Relaxed structures from a DFT study of an O vacancy in a stack of amorphous Al2O3 between TaN(001) electrodes with 4.8 more O per nm²

They can include metastable forms and reference structures, such as a clean host or a free molecule. Learned potentials proposed many of the starting structures, and made any amorphous part.

A periodic cell (Al74N65O122Ta65), relaxed in r2SCAN:
326
Lattice="11.2093 0 0 0 11.2093 0 0.498 0.6534 28.3626" pbc="T T T"
N 0.659 0.165 0.082
Ta 2.857 0.566 0.124
N 9.138 1.952 0.122
N 2.322 2.773 0.112
N 6.633 3.672 0.119
N 10.807 4.53 0.094
N 3.911 5.358 0.072
N 5.632 7.953 0.116
Ta 7.854 8.303 0.089
Ta 0.972 9.148 0.14
N 3.121 9.637 0.118
Ta 5.267 10.209 0.134
N 7.423 10.569 0.207
Ta 9.674 11.033 0.225
Ta 4.892 0.958 2.132
N 0.289 2.358 2.121
N 4.554 3.153 2.056
N 1.68 5.034 2.083
N 5.962 5.806 2.052
Ta 1.284 7.234 2.073
Ta 0.342 0.261 2.202
N 7.061 1.61 2.228
Ta 8.187 6.287 2.179
N 3.548 7.443 2.188
Ta 10.052 8.785 2.155
N 2.651 0.64 2.25
Ta 9.279 1.945 2.331
Ta 2.389 2.913 2.307
Ta 6.571 3.818 2.318
N 8.705 4.106 2.267
Ta 10.863 4.378 2.284
Ta 3.828 5.251 2.27
N 10.386 6.604 2.323
Ta 5.811 7.894 2.258
N 7.915 8.532 2.277
Ta 2.957 9.529 2.298
N 5.105 9.937 2.316
N 0.854 9.395 2.425
Ta 7.216 10.618 2.368
N 9.428 10.916 2.399
Ta 2.66 0.777 4.348
Ta 11.18 2.327 4.333
Ta 4.261 3.24 4.281
Ta 1.877 4.885 4.297
Ta 6.166 5.781 4.306
N 1.323 6.987 4.308
N 4.783 1.079 4.448
Ta 3.37 7.628 4.405
Ta 7.689 8.4 4.389
N 9.986 8.853 4.431
N 3.184 9.85 4.428
N 0.612 0.145 4.476
Ta 6.918 1.344 4.467
N 8.97 2.072 4.473
N 6.439 3.53 4.466
N 10.793 4.528 4.453
N 3.997 5.462 4.493
N 8.31 6.383 4.454
N 5.556 7.939 4.527
Ta 5.381 10.149 4.454
N 7.622 10.495 4.49
Ta 9.669 11.141 4.53
N 2.097 2.798 4.586
Ta 8.529 4.239 4.584
Ta 1.024 9.171 4.609
Ta 10.447 6.701 4.669
N 4.473 3.184 6.484
N 1.814 5.043 6.519
N 2.598 0.639 6.635
N 7.052 1.557 6.584
Ta 9.264 1.782 6.63
N 11.311 2.504 6.576
Ta 6.612 3.806 6.622
N 5.993 5.893 6.61
Ta 1.185 7.16 6.601
N 3.426 7.456 6.616
Ta 10.053 8.723 6.618
Ta 2.919 9.601 6.565
N 5.003 10.179 6.635
Ta 7.178 10.515 6.585
N 9.393 10.798 6.649
Ta 0.34 0.305 6.708
N 8.82 3.96 6.7
Ta 10.941 4.618 6.692
Ta 3.909 5.218 6.714
Ta 8.134 6.094 6.674
N 7.823 8.363 6.721
Ta 4.858 1.119 6.779
Ta 2.256 2.862 6.799
Ta 5.601 8.058 6.812
N 0.841 9.373 6.841
N 10.233 6.631 6.887
Ta 6.804 1.483 8.749
N 2.964 9.681 8.744
N 7.338 10.559 8.733
N 9.072 1.905 8.759
Ta 4.295 3.209 8.781
N 10.755 4.511 8.813
Ta 1.728 4.875 8.771
N 1.363 7.061 8.79
Ta 3.609 7.585 8.803
N 9.911 8.838 8.813
Ta 5.183 9.943 8.834
Ta 9.641 11.066 8.755
Ta 2.444 0.756 8.874
Ta 11.306 2.389 8.911
N 6.422 3.622 8.851
Ta 8.547 4.055 8.865
N 4.006 5.403 8.872
N 8.143 6.254 8.886
N 0.465 11.366 8.935
N 4.661 0.963 8.95
N 2.176 2.834 9.049
Ta 10.423 6.717 9.055
N 5.698 7.784 9.093
Ta 7.668 8.459 9.059
Ta 0.852 9.111 9.1
Ta 6.118 5.643 9.374
O 2.757 0.698 10.839
O 6.588 1.29 10.784
O 11.193 2.408 10.83
O 8.662 3.899 10.774
O 3.39 7.696 10.83
O 4.2 2.949 10.871
O 1.828 4.98 10.936
O 10.479 6.439 10.94
O 7.98 8.776 10.9
O 0.819 9.193 10.915
O 4.921 10.24 10.877
O 9.613 11.18 10.899
Al 4.687 1 10.953
O 6.112 5.363 11.179
Al 2.858 3.712 11.741
Al 10.613 1.12 11.813
Al 3.864 9.177 11.768
Al 0.576 5.843 11.897
Al 8.863 9.905 11.882
Al 7.683 1.567 12.139
Al 9.586 3.859 12.233
Al 3.193 6.717 12.304
Al 2.488 0.703 12.614
O 9.342 2.116 12.644
Al 6.715 4.69 12.721
O 1.477 7.175 12.699
Al 0.909 9.045 12.684
O 2.591 9.949 12.718
O 4.362 0.994 12.76
O 6.605 2.86 12.827
O 3.492 5.049 12.85
O 0.62 0.385 12.894
O 2.069 2.635 12.927
O 11.164 4.488 12.932
O 10.207 9.294 12.869
O 7.841 11.091 12.852
O 4.334 7.892 13.028
O 8.457 4.891 13.172
O 6.977 7.023 13.192
Al 5.356 2.024 13.77
Al 5.851 8.178 13.832
Al 8.482 6.497 13.882
Al 0.806 3.509 14.244
O 5.498 9.908 14.226
O 5.762 4.841 14.253
O 10.072 7.097 14.413
Al 7.155 10.683 14.442
Al 3.958 4.565 14.518
O 8.028 9.062 14.529
Al 10.007 9.119 14.648
O 0.734 9.247 14.619
Al 0.636 11.463 14.676
O 2.62 0.351 14.842
O 6.405 1.09 14.795
O 4.213 2.772 14.853
Al 3.984 10.388 15.135
O 0.826 1.967 15.158
O 2.255 4.139 15.198
O 10.263 10.952 15.307
Al 2.631 2.151 15.542
O 10.701 4.201 15.54
Al 6.08 5.918 15.59
Al 10.803 5.968 15.602
O 4.019 6.099 15.601
O 7.882 6.371 15.581
O 5.864 7.759 15.642
O 1.277 6.528 15.785
Al 1.565 8.294 15.84
O 3.24 8.869 15.767
Al 7.779 8.212 16.102
O 7.615 10.842 16.355
Al 6.281 0.831 16.534
O 9.516 8.905 16.485
Al 2.545 5.384 16.631
Al 4.283 7.711 16.633
O 4.775 11.088 16.631
Al 9.333 11.053 16.843
Al 9.85 3.423 16.941
O 8.232 4.062 17.017
O 9.759 1.667 17.235
O 9.988 6.3 17.151
O 2.606 1.943 17.335
O 6.186 5.39 17.263
O 3.959 4.332 17.353
Al 8.189 5.85 17.52
O 0.865 8.485 17.472
O 6.38 2.068 17.637
O 7.619 7.587 17.721
Al 10.38 7.934 17.701
O 1.532 4.389 17.794
O 3.127 6.898 17.845
Al 6.695 3.706 17.901
O 5.028 8.747 17.962
Al 4.41 10.381 18.252
Al 2.944 3.398 18.42
O 2.689 10.422 18.391
Al 2.113 0.787 18.578
O 10.246 3.868 18.688
Al 4.752 5.306 18.689
O 9.558 10.887 18.673
Al 1.856 7.763 18.832
Al 6.394 8.045 18.864
Al 10.045 1.402 18.98
Al 0.474 4.799 19.082
O 8.114 5.396 19.278
O 0.596 6.52 19.282
O 9.898 8.239 19.301
O 0.574 1.278 19.374
O 5.889 4.11 19.427
O 5.634 6.658 19.555
O 7.266 9.303 19.646
O 3.379 4.592 19.732
O 5.112 11.151 19.682
O 2.968 1.847 19.86
Al 9.015 9.67 19.987
Al 9.063 4.192 20.218
O 9.256 2.274 20.352
O 1.591 8.474 20.427
O 0.979 3.879 20.542
Al 6.634 5.47 20.573
Al 11.075 7.703 20.585
Al 1.37 2.186 20.717
Al 6.472 10.492 20.761
O 8.201 10.985 21.026
Al 4.395 1.117 21.07
O 10.09 5.305 21.281
O 7.634 4.21 21.398
Al 3.69 4.377 21.429
O 10.019 9.053 21.46
Al 8.737 1.263 21.723
O 5.002 5.509 21.721
O 7.686 6.814 21.795
O 5.945 0.636 21.856
O 5.895 9.132 21.855
O 4.204 2.763 22.047
O 0.615 6.848 22.034
O 3.536 11.033 22.011
Al 0.617 4.945 22.061
O 1.415 1.438 22.257
Al 1.775 8.19 22.343
O 10.175 0.593 22.544
O 2.39 4.943 22.549
Al 9.095 6.095 22.59
O 3.551 8.129 22.59
O 1.089 9.848 22.669
Al 6.894 7.996 22.836
Al 4.479 9.705 22.832
Al 10.536 10.062 22.765
O 7.724 2.042 22.944
O 11.145 3.514 22.951
Al 4.395 6.594 22.973
Al 7.458 3.769 23.07
Al 2.123 11.202 23.08
Al 11.184 1.824 23.382
Al 6.519 0.763 23.543
O 8.783 4.733 23.702
O 5.855 7.005 23.835
O 9.829 7.168 23.84
Al 4.53 3.022 23.854
O 5.979 4.099 23.958
O 7.819 8.823 24.048
O 5.625 10.321 24.086
O 1.595 7.829 24.323
O 5.125 1.493 24.407
O 3.896 5.699 24.406
O 3.193 10.286 24.379
O 0.49 5.252 24.484
O 10.345 9.778 24.503
O 1.064 0.788 24.581
O 9.957 2.302 24.641
O 2.873 3.169 24.562
Al 10.231 4.076 24.573
Al 2.318 4.919 24.571
O 7.797 11.419 24.69
Al 11.347 6.941 24.778
Al 5.551 5.52 25.128
Al 9.243 8.409 25.102
Al 7.012 9.918 25.304
Al 2.499 8.913 25.388
Al 4.515 11.286 25.359
Al 8.855 1.313 25.561
Al 2.07 1.997 25.611
Al 11.294 10.755 25.628
O 9.575 4.564 26.209
O 10.555 7.579 26.224
O 4.994 4.173 26.335
O 2.226 5.423 26.329
O 3.813 8.315 26.349
O 3.303 1.018 26.363
O 0.844 2.865 26.441
O 6.513 6.348 26.357
O 8.211 9.12 26.424
O 1.366 9.851 26.377
O 7.718 2.211 26.496
O 5.76 10.653 26.472
O 10.083 11.641 26.492
Ta 9.33 4.635 27.991
Ta 4.894 3.877 28.136
Ta 2.279 5.615 28.133
N 5.378 1.789 28.221
Ta 6.702 6.521 28.198
N 1.746 7.64 28.237
Ta 3.885 8.154 28.25
Ta 7.413 2.132 28.336
Ta 0.54 2.977 28.322
N 8.758 6.741 28.293
N 10.463 9.583 28.342
Ta 10.748 7.468 28.357

A periodic cell (Al74N65O123Ta65), relaxed in r2SCAN:
327
Lattice="11.2093 0 0 0 11.2093 0 0.498 0.6534 28.3626" pbc="T T T"
Ta 7.835 8.289 0.044
N 9.952 8.877 0.031
N 0.659 0.172 0.089
Ta 2.841 0.604 0.112
N 9.144 1.972 0.121
N 2.338 2.788 0.134
N 6.597 3.675 0.133
N 10.808 4.529 0.077
N 3.929 5.358 0.097
N 5.62 7.967 0.113
N 3.129 9.654 0.122
Ta 5.261 10.216 0.12
Ta 0.978 9.153 0.151
N 7.431 10.559 0.202
Ta 9.675 11.053 0.213
Ta 8.274 6.317 2
Ta 4.889 0.959 2.145
N 0.284 2.384 2.123
N 4.557 3.167 2.115
N 1.683 5.02 2.114
N 6.038 5.867 2.131
Ta 1.267 7.242 2.093
Ta 0.355 0.27 2.205
N 2.649 0.636 2.249
N 7.054 1.566 2.244
N 8.691 4.106 2.248
N 3.539 7.432 2.163
Ta 10.09 8.835 2.177
Ta 9.274 1.929 2.311
Ta 2.408 2.907 2.324
Ta 6.573 3.83 2.327
Ta 10.821 4.386 2.28
Ta 3.861 5.271 2.287
N 10.414 6.645 2.286
Ta 5.793 7.961 2.272
N 7.939 8.484 2.281
Ta 2.962 9.508 2.287
N 5.081 9.98 2.333
Ta 7.229 10.555 2.34
N 0.881 9.406 2.442
N 9.423 10.925 2.396
Ta 11.16 2.304 4.335
Ta 1.93 4.916 4.308
N 8.31 6.367 4.296
N 1.31 6.988 4.327
Ta 2.694 0.787 4.36
Ta 4.234 3.201 4.367
Ta 6.181 5.762 4.364
Ta 3.39 7.613 4.39
Ta 7.693 8.378 4.418
N 9.997 8.874 4.426
N 3.192 9.842 4.436
N 0.622 0.152 4.472
N 4.816 1.071 4.457
Ta 6.952 1.332 4.483
N 8.966 2.083 4.469
N 2.037 2.804 4.542
N 6.438 3.515 4.456
N 10.811 4.532 4.45
N 4.033 5.446 4.522
N 5.559 7.926 4.547
Ta 5.387 10.137 4.478
N 7.626 10.48 4.462
Ta 9.669 11.136 4.526
Ta 8.542 4.257 4.564
Ta 1.033 9.18 4.626
Ta 10.412 6.712 4.657
N 1.823 5.126 6.515
N 7.085 1.615 6.606
Ta 9.244 1.789 6.63
N 11.324 2.434 6.605
N 4.449 3.089 6.552
Ta 6.573 3.809 6.584
Ta 8.2 6.179 6.597
Ta 1.218 7.207 6.586
N 3.451 7.467 6.622
Ta 10.048 8.674 6.609
Ta 2.891 9.602 6.565
Ta 7.22 10.573 6.576
Ta 0.364 0.29 6.689
N 2.643 0.654 6.654
Ta 2.234 2.955 6.712
N 8.79 3.995 6.711
Ta 11.012 4.514 6.685
N 6.034 5.877 6.681
N 7.823 8.391 6.72
N 5.038 10.083 6.654
N 9.431 10.788 6.65
Ta 4.956 1.008 6.772
Ta 3.932 5.221 6.752
Ta 5.615 8.004 6.844
N 10.328 6.544 6.888
N 0.815 9.372 6.861
N 2.986 9.657 8.744
N 7.367 10.545 8.738
Ta 6.825 1.446 8.769
N 9.094 1.921 8.781
Ta 4.432 3.258 8.799
N 6.559 3.644 8.817
N 10.814 4.471 8.801
Ta 1.764 4.832 8.761
N 8.17 6.223 8.839
N 1.373 7.053 8.778
Ta 3.63 7.556 8.842
N 9.935 8.807 8.806
Ta 9.671 11.078 8.764
Ta 2.477 0.676 8.929
N 4.692 0.96 8.931
N 2.228 2.734 8.887
Ta 8.652 4.065 8.919
N 4.017 5.401 8.934
Ta 5.217 9.939 8.857
N 0.494 11.348 8.917
Ta 11.291 2.333 8.972
Ta 10.431 6.692 9.075
N 5.725 7.779 9.124
Ta 7.704 8.437 9.056
Ta 0.868 9.086 9.125
Ta 6.102 5.654 9.392
O 2.785 0.671 10.848
O 6.612 1.325 10.778
O 11.274 2.271 10.834
O 4.21 2.955 10.806
O 8.819 3.976 10.772
O 1.803 4.881 10.902
O 10.535 6.413 10.92
O 3.428 7.697 10.853
O 7.965 8.75 10.888
O 0.839 9.219 10.92
O 4.952 10.237 10.867
O 9.641 11.154 10.89
Al 4.718 1.005 10.975
O 6.144 5.342 11.172
Al 2.88 3.689 11.758
Al 3.934 9.169 11.821
Al 10.634 1.048 11.901
Al 0.626 5.82 11.916
Al 8.839 9.897 11.866
Al 7.66 1.576 12.192
Al 9.564 3.88 12.339
Al 3.22 6.747 12.376
O 9.343 2.114 12.61
Al 2.53 0.695 12.744
O 4.452 1.027 12.745
O 1.504 7.152 12.695
Al 0.878 9.243 12.718
O 2.642 9.941 12.716
O 6.627 2.908 12.845
Al 6.693 4.824 12.82
O 3.501 5.044 12.833
O 10.161 9.225 12.803
O 7.793 11.072 12.803
O 2.126 2.559 12.868
O 11.173 4.468 12.938
O 0.617 11.431 12.947
O 4.41 7.888 13.04
O 8.459 4.911 13.213
O 6.914 6.878 13.223
Al 5.406 2.047 13.83
Al 5.928 8.181 13.897
Al 8.432 6.497 14.027
O 5.483 9.924 14.196
Al 0.72 3.561 14.34
O 5.716 4.815 14.314
Al 7.163 10.679 14.434
Al 3.931 4.556 14.538
O 10.03 7.118 14.461
O 7.931 8.954 14.48
Al 9.917 9.102 14.585
O 0.648 9.269 14.625
O 2.697 0.392 14.718
O 6.484 1.096 14.844
O 4.197 2.771 14.844
Al 0.475 11.403 14.876
O 0.784 1.969 15.039
O 9.882 10.971 14.977
Al 3.966 10.378 15.131
O 2.222 4.135 15.173
Al 2.605 2.122 15.482
O 10.637 4.225 15.562
Al 6.04 5.937 15.632
O 3.968 6.087 15.611
O 7.817 6.21 15.628
Al 10.767 5.998 15.653
O 5.811 7.777 15.672
O 1.251 6.521 15.79
O 3.18 8.867 15.757
Al 1.497 8.314 15.857
Al 7.667 8.717 16.292
O 7.379 10.526 16.369
O 9.556 9.034 16.501
Al 6.254 0.722 16.578
Al 4.235 7.725 16.646
O 4.686 11.089 16.634
Al 2.528 5.34 16.653
O 0.471 11.107 16.706
Al 9.837 11.018 16.825
Al 9.762 3.435 16.966
O 8.149 4.052 17.082
O 9.702 1.686 17.227
O 9.931 6.33 17.168
O 2.535 1.855 17.255
O 6.102 5.42 17.306
O 3.944 4.247 17.354
Al 8.101 5.894 17.48
O 0.837 8.389 17.51
O 6.351 2.012 17.632
O 7.578 7.67 17.686
Al 10.327 7.952 17.704
O 1.524 4.308 17.773
Al 1.585 0.474 17.948
Al 6.585 3.676 17.876
O 3.129 6.848 17.87
O 4.964 8.78 17.98
Al 4.292 10.422 18.279
Al 2.956 3.244 18.42
O 2.599 10.389 18.447
O 10.207 3.904 18.683
Al 4.674 5.321 18.681
O 9.566 10.888 18.695
Al 1.84 7.708 18.854
Al 6.34 8.066 18.866
Al 9.996 1.418 18.975
Al 0.499 4.734 19.071
O 0.553 1.275 19.259
O 8.075 5.478 19.275
O 0.606 6.448 19.342
O 9.878 8.221 19.317
O 5.84 4.114 19.427
O 5.589 6.678 19.563
O 3.313 4.643 19.709
O 7.249 9.304 19.653
O 5.1 11.158 19.671
O 3.079 1.993 19.874
Al 9.004 9.675 19.98
Al 9.032 4.242 20.164
O 9.214 2.301 20.34
O 1.56 8.431 20.448
O 0.944 3.798 20.534
Al 6.602 5.476 20.526
Al 1.442 2.089 20.566
Al 11.039 7.646 20.593
Al 6.454 10.513 20.736
Al 4.373 1.161 20.993
O 8.185 10.987 21.037
O 10.076 5.324 21.262
O 7.621 4.246 21.382
Al 3.667 4.362 21.385
O 9.999 9.041 21.469
Al 8.709 1.283 21.698
O 4.975 5.506 21.717
O 5.926 0.664 21.836
O 7.679 6.836 21.801
O 5.88 9.153 21.849
Al 0.615 4.918 21.976
O 3.535 11.065 21.994
O 4.231 2.793 22.072
O 0.586 6.837 22.086
O 1.383 1.442 22.182
Al 1.755 8.199 22.306
O 10.149 0.616 22.536
O 2.368 4.946 22.541
Al 9.079 6.097 22.569
O 3.532 8.155 22.589
O 1.078 9.859 22.669
Al 10.523 10.085 22.734
Al 6.879 8.013 22.812
Al 4.468 9.735 22.796
O 7.716 2.068 22.942
Al 4.37 6.608 22.938
O 11.151 3.57 22.982
Al 7.445 3.796 23.044
Al 2.109 11.23 23.02
Al 11.184 1.859 23.315
Al 6.503 0.793 23.512
O 8.774 4.744 23.701
Al 4.536 3.046 23.83
O 5.831 7.026 23.82
O 9.799 7.167 23.844
O 5.984 4.128 23.972
O 7.796 8.84 24.037
O 5.604 10.346 24.08
O 1.59 7.845 24.329
O 5.134 1.526 24.424
O 3.877 5.73 24.397
O 3.175 10.327 24.38
O 1.065 0.817 24.548
Al 2.304 4.933 24.529
O 10.333 9.796 24.485
O 9.978 2.311 24.636
O 2.882 3.192 24.566
Al 10.231 4.094 24.556
O 0.489 5.257 24.601
Al 11.338 6.954 24.73
O 7.78 11.441 24.679
Al 5.546 5.568 25.073
Al 9.229 8.425 25.063
Al 6.999 9.94 25.271
Al 4.508 11.311 25.333
Al 2.479 8.953 25.356
Al 8.865 1.317 25.526
Al 2.071 2.005 25.572
Al 11.299 10.776 25.586
O 9.548 4.539 26.217
O 10.565 7.595 26.204
O 4.991 4.188 26.333
O 2.283 5.418 26.349
O 3.789 8.337 26.345
O 3.296 1.042 26.375
O 6.458 6.371 26.358
O 8.203 9.135 26.401
O 1.351 9.871 26.383
O 7.736 2.195 26.509
O 0.864 2.853 26.46
O 5.747 10.669 26.471
O 10.086 11.636 26.491
Ta 9.299 4.674 27.984
Ta 4.911 3.873 28.104
Ta 2.307 5.632 28.129
N 8.721 6.753 28.107
N 5.383 1.798 28.236
Ta 6.686 6.524 28.193
Ta 3.924 8.169 28.208
Ta 7.431 2.12 28.334
Ta 0.543 2.959 28.314
Ta 10.703 7.395 28.284
N 1.771 7.652 28.293

A periodic cell (Al74N65O123Ta65), relaxed in HSE06:
327
Lattice="11.2093 0 0 0 11.2093 0 0.498 0.6534 28.3626" pbc="T T T"
N 0.635 0.171 0.112
Ta 2.831 0.622 0.131
N 2.337 2.768 0.13
N 6.631 3.671 0.131
N 10.798 4.542 0.073
N 3.869 5.365 0.097
N 8.269 6.149 0.084
N 5.543 7.974 0.069
Ta 7.722 8.334 0.097
Ta 0.957 9.145 0.123
Ta 5.259 10.198 0.118
N 9.146 1.926 0.161
N 3.101 9.675 0.177
N 7.407 10.563 0.206
Ta 9.663 10.943 0.236
N 5.925 5.842 2.038
Ta 1.283 7.241 2.024
Ta 4.882 0.938 2.14
N 0.274 2.357 2.126
N 4.55 3.185 2.125
N 1.664 5.041 2.064
Ta 0.326 0.252 2.202
N 7.041 1.56 2.241
Ta 3.786 5.265 2.247
N 10.357 6.654 2.227
N 3.536 7.449 2.179
Ta 5.799 7.941 2.201
Ta 10.059 8.872 2.156
N 2.648 0.65 2.28
Ta 9.286 1.911 2.332
Ta 2.389 2.923 2.328
Ta 6.57 3.843 2.285
N 8.723 4.062 2.291
Ta 10.892 4.383 2.292
Ta 8.131 6.183 2.306
N 7.967 8.406 2.336
N 5.105 9.966 2.319
N 0.888 9.397 2.414
Ta 2.968 9.515 2.352
Ta 7.252 10.526 2.368
N 9.416 10.949 2.449
Ta 11.16 2.31 4.319
Ta 1.873 4.914 4.252
Ta 6.193 5.783 4.262
N 1.343 7.02 4.27
N 0.645 0.177 4.447
Ta 2.737 0.816 4.388
Ta 4.264 3.151 4.373
N 6.463 3.552 4.428
N 10.809 4.539 4.447
Ta 3.401 7.607 4.399
N 9.999 8.875 4.432
N 3.204 9.845 4.446
N 4.862 1.028 4.45
Ta 6.972 1.358 4.454
N 8.995 2.047 4.475
N 2.049 2.82 4.524
N 4.012 5.403 4.459
N 8.361 6.373 4.476
N 5.572 7.909 4.483
Ta 7.692 8.408 4.455
Ta 5.405 10.105 4.464
N 7.62 10.514 4.477
Ta 8.565 4.214 4.609
Ta 1.045 9.199 4.598
Ta 9.69 11.11 4.592
Ta 10.482 6.742 4.667
N 1.834 5.111 6.476
Ta 2.921 9.584 6.533
N 2.634 0.64 6.649
N 7.079 1.579 6.583
Ta 9.271 1.748 6.627
N 0.119 2.425 6.599
N 4.483 3.097 6.554
Ta 6.652 3.792 6.59
N 6.014 5.847 6.589
Ta 8.154 6.076 6.646
Ta 1.212 7.182 6.574
N 3.469 7.464 6.626
Ta 10.088 8.662 6.616
Ta 7.222 10.549 6.578
Ta 0.36 0.248 6.66
Ta 2.237 2.945 6.684
N 8.858 3.954 6.704
Ta 11.035 4.534 6.664
Ta 3.902 5.167 6.679
N 7.866 8.36 6.704
N 5.058 10.087 6.678
N 9.423 10.756 6.676
Ta 4.929 1.014 6.775
Ta 5.66 8.01 6.787
N 10.292 6.537 6.853
N 0.867 9.359 6.857
Ta 6.804 1.45 8.745
Ta 1.779 4.794 8.722
N 1.392 7.019 8.744
N 3.008 9.62 8.718
N 7.345 10.535 8.712
Ta 9.694 11.062 8.746
N 9.105 1.884 8.753
Ta 4.476 3.199 8.773
N 6.545 3.63 8.827
Ta 8.621 4.045 8.847
N 10.82 4.454 8.767
N 4.05 5.351 8.803
N 8.146 6.199 8.846
N 9.954 8.807 8.792
Ta 2.479 0.679 8.919
N 4.681 0.921 8.939
N 2.253 2.716 8.852
Ta 3.612 7.531 8.891
Ta 5.211 9.899 8.885
N 0.501 11.346 8.883
Ta 11.314 2.34 8.951
Ta 10.481 6.696 9.014
Ta 7.702 8.413 8.991
N 5.711 7.752 9.08
Ta 0.883 9.052 9.112
Ta 6.1 5.648 9.38
O 8.785 3.935 10.728
O 3.386 7.342 10.716
O 2.745 0.682 10.844
O 6.605 1.319 10.757
O 11.289 2.286 10.808
O 4.211 2.938 10.793
O 7.997 8.763 10.819
Al 4.697 1.011 10.945
O 1.8 4.83 10.865
O 10.572 6.399 10.874
O 0.856 9.191 10.906
O 4.951 10.255 10.901
O 9.699 11.141 10.856
O 6.146 5.324 11.162
Al 2.891 3.7 11.743
Al 8.897 9.868 11.803
Al 10.635 1.073 11.865
Al 0.668 5.822 11.857
Al 7.697 1.585 12.108
Al 9.588 3.905 12.257
Al 3.277 6.788 12.344
Al 4.25 9.597 12.385
O 9.357 2.142 12.578
Al 2.453 0.725 12.733
O 4.415 0.971 12.728
O 1.524 7.182 12.679
Al 0.935 9.076 12.692
Al 6.693 4.694 12.76
O 3.479 5.062 12.828
O 10.18 9.195 12.807
O 2.588 9.968 12.775
O 7.934 11.109 12.761
O 2.132 2.595 12.891
O 6.619 2.835 12.854
O 11.181 4.499 12.919
O 4.505 7.881 12.927
O 0.574 0.326 12.99
O 8.437 4.875 13.17
O 7.019 7.037 13.222
Al 5.44 1.914 13.831
Al 5.998 8.278 13.896
Al 8.426 6.431 14.009
O 5.163 9.927 13.966
O 5.738 4.878 14.249
Al 0.745 3.577 14.302
Al 3.968 4.551 14.501
O 10.015 7.084 14.46
O 7.909 9.117 14.54
Al 7.932 10.967 14.54
Al 9.957 8.977 14.572
O 0.613 9.249 14.642
O 2.67 0.422 14.762
O 6.63 0.999 14.816
O 4.26 2.749 14.812
Al 0.436 11.469 14.866
O 9.737 11.044 14.959
O 0.777 2.012 15.057
O 2.264 4.125 15.168
Al 3.898 10.385 15.173
Al 2.62 2.161 15.467
O 10.64 4.227 15.563
Al 6.035 5.995 15.59
O 4 6.095 15.601
O 7.811 6.221 15.618
Al 10.77 5.986 15.67
O 5.811 7.862 15.658
O 1.252 6.516 15.794
O 3.151 8.862 15.788
Al 1.48 8.308 15.885
Al 7.699 8.791 16.316
O 9.604 9.021 16.475
O 7.654 10.662 16.538
Al 6.327 0.703 16.556
Al 2.554 5.332 16.646
O 4.794 11.019 16.602
Al 4.24 7.734 16.652
O 0.374 11.136 16.673
Al 9.726 11.024 16.892
Al 9.75 3.451 16.975
O 8.138 4.073 17.082
O 2.536 1.878 17.237
O 9.921 6.335 17.169
O 9.655 1.702 17.252
O 6.094 5.466 17.275
O 3.957 4.247 17.354
O 6.295 2.053 17.529
Al 8.082 5.91 17.474
O 0.844 8.376 17.537
O 7.583 7.709 17.674
Al 10.334 7.944 17.721
Al 6.549 3.703 17.824
O 1.536 4.322 17.779
Al 1.548 0.508 17.89
O 3.14 6.832 17.872
O 4.956 8.777 17.999
Al 4.302 10.434 18.274
O 2.606 10.451 18.346
Al 2.964 3.25 18.425
O 10.204 3.898 18.692
Al 4.67 5.338 18.678
O 9.581 10.908 18.75
Al 1.836 7.657 18.869
Al 6.344 8.07 18.873
Al 9.998 1.448 18.994
Al 0.501 4.721 19.08
O 0.559 1.305 19.231
O 8.076 5.501 19.278
O 0.583 6.437 19.348
O 9.882 8.241 19.325
O 5.848 4.129 19.392
O 5.594 6.682 19.562
O 3.32 4.642 19.708
O 7.245 9.305 19.67
O 5.093 11.153 19.678
O 3.082 1.996 19.876
Al 9 9.684 20.01
Al 9.021 4.256 20.177
O 9.214 2.306 20.362
O 1.575 8.407 20.449
O 0.947 3.797 20.544
Al 6.596 5.473 20.517
Al 1.445 2.087 20.564
Al 11.042 7.662 20.602
Al 6.44 10.502 20.763
Al 4.359 1.153 21.009
O 8.167 10.985 21.059
O 10.066 5.312 21.285
O 7.604 4.247 21.38
Al 3.654 4.363 21.391
O 9.998 9.045 21.478
Al 8.702 1.279 21.713
O 4.963 5.507 21.713
O 5.906 0.654 21.849
O 7.685 6.84 21.836
O 5.874 9.143 21.878
Al 0.601 4.913 21.997
O 3.521 11.052 21.995
O 4.216 2.793 22.075
O 0.566 6.84 22.089
O 1.363 1.423 22.17
Al 1.749 8.183 22.335
O 2.359 4.953 22.545
O 10.137 0.605 22.551
Al 9.083 6.102 22.598
O 3.524 8.14 22.616
O 1.069 9.845 22.675
Al 4.454 9.73 22.818
Al 10.516 10.076 22.754
O 7.697 2.065 22.941
Al 6.869 8.001 22.851
O 11.152 3.56 22.999
Al 7.435 3.796 23.046
Al 4.366 6.588 22.96
Al 2.096 11.221 23.022
Al 11.174 1.85 23.324
Al 6.487 0.791 23.526
O 8.768 4.734 23.709
Al 4.521 3.045 23.835
O 5.822 7.002 23.843
O 9.786 7.167 23.886
O 5.976 4.116 23.979
O 7.776 8.826 24.086
O 5.592 10.345 24.095
O 5.112 1.521 24.424
O 3.876 5.695 24.409
O 1.571 7.842 24.35
O 3.162 10.329 24.376
O 1.054 0.817 24.545
Al 2.292 4.916 24.541
O 10.32 9.788 24.501
O 9.961 2.307 24.643
O 2.867 3.175 24.566
Al 10.221 4.087 24.575
O 0.473 5.26 24.594
O 7.762 11.444 24.696
Al 11.322 6.952 24.77
Al 5.543 5.543 25.104
Al 9.216 8.428 25.11
Al 6.98 9.943 25.295
Al 4.49 11.31 25.343
Al 2.476 8.952 25.37
Al 8.856 1.315 25.549
Al 2.06 1.999 25.587
Al 11.285 10.787 25.588
O 9.545 4.55 26.249
O 10.542 7.581 26.25
O 3.283 1.037 26.392
O 5.018 4.189 26.372
O 2.258 5.35 26.352
O 6.497 6.358 26.371
O 3.785 8.38 26.358
O 8.172 9.135 26.449
O 1.34 9.887 26.375
O 7.739 2.191 26.537
O 0.85 2.836 26.474
O 5.73 10.678 26.479
O 10.074 11.63 26.498
Ta 9.338 4.622 28.021
Ta 4.945 3.851 28.139
Ta 2.231 5.535 28.133
N 5.367 1.763 28.229
Ta 6.682 6.558 28.189
N 1.765 7.62 28.163
Ta 3.845 8.183 28.246
Ta 0.535 3.004 28.321
Ta 10.87 7.514 28.326
N 10.409 9.511 28.344
Ta 7.397 2.133 28.351
